Computed properties of RbNaH2Cl4 (I422)

This crystal was modelled from KHBr2 (I4/mcm; itself a constructed crystal) by replacing Br by Cl, then replacing 50% of the K by Rb in an ordered pattern, then replacing K by Na.

Method
Our DFT code relaxed the cell in r2SCAN, with our DFT code's soft PAW datasets, plane waves to 500 eV, Gaussian smearing of 0.02 eV. That geometry also served for the hybrid HSE06 (Quantum ESPRESSO). A copy was also relaxed with PBEsol (our DFT code).

Computing times, on virtual CPUs of a shared AMD EPYC server
Method | k-points | One run
r2SCAN (our DFT code) | 5×5×5 | 32 s on 1 CPU
PBEsol (our DFT code) | 5×5×5 | 19 s on 1 CPU
rSCAN (GPAW) | 5×5×5 | not given
mTASK (VASP) | 5×5×5 | not given
HSE06 (Quantum ESPRESSO) | 3×3×3 | not given
DD-RSH-CAM+SOC (our DFT code) | 3×3×3 | 3.2 min on 2 CPUs
HSE06+BSE (VASP) | 4×4×4 | not given
One run is the wall time to compute the 8-atom cell from scratch, at fixed geometry with those k-points, plus any analysis of its bands, orbitals and charges, which differs between methods. One run of DD-RSH-CAM+SOC (our DFT code) leaves out the run for its permittivity. The time of a method with +BSE in its name includes its semilocal bands and screening, but not the run whose gap it borrows.

A machine-learned potential finds that this structure, once disturbed, distorts and gains at least 32 meV per atom.

Properties
Property | r2SCAN | HSE06 | PBEsol
Band gap (eV) | 5.65 | 6.15 | 4.83
Formation energy (eV/atom) | −1.344 | n/a | −1.246
Volume per atom (Å³) | 23.24 | n/a | 22.80
Harmonic-mean electron mass (m_e) | 0.452 | n/a | 0.437

In r2SCAN the gap is nearly direct; the valence edge is mainly Cl p; the conduction edge is mainly Na s, Rb s and Cl s. mTASK in the program VASP disagrees on the harmonic-mean electron mass, giving 1.645 m_e. The hybrid DD-RSH-CAM+SOC in our DFT code disagrees on the band gap, giving 8.37 eV. Excitons were added by the Bethe-Salpeter equation (HSE06+BSE, in VASP), on PBEsol bands moved rigidly to the gap of HSE06. The equation's k-mesh and limited bands can put its refractive index 5% off, or 10% near the absorption edge. HSE06's gap is often 1 to 3 eV too narrow in a wide-gap crystal, and about 1 eV in a thin film, which puts the excitons too low by as much, and an index up to 15% too high. In HSE06+BSE, the mean refractive index at 589 nm is 1.81.

Stability
At 0 K, r2SCAN finds it unstable, with imaginary vibration at the zone centre (down to 66i cm⁻¹).

Structure
The crystal is tetragonal (I422). Its primitive cell in POSCAR format:
RbNaH2Cl4
1.0
-3.4529 3.4529 3.8977
3.4529 -3.4529 3.8977
3.4529 3.4529 -3.8977
H Rb Na Cl
2 1 1 4
Direct
0 0.5 0.5
0.5 0 0.5
0.75 0.75 0
0.25 0.25 0
0.1593 0.6593 0.8186
0.8407 0.3407 0.1814
0.6593 0.8407 0.5
0.3407 0.1593 0.5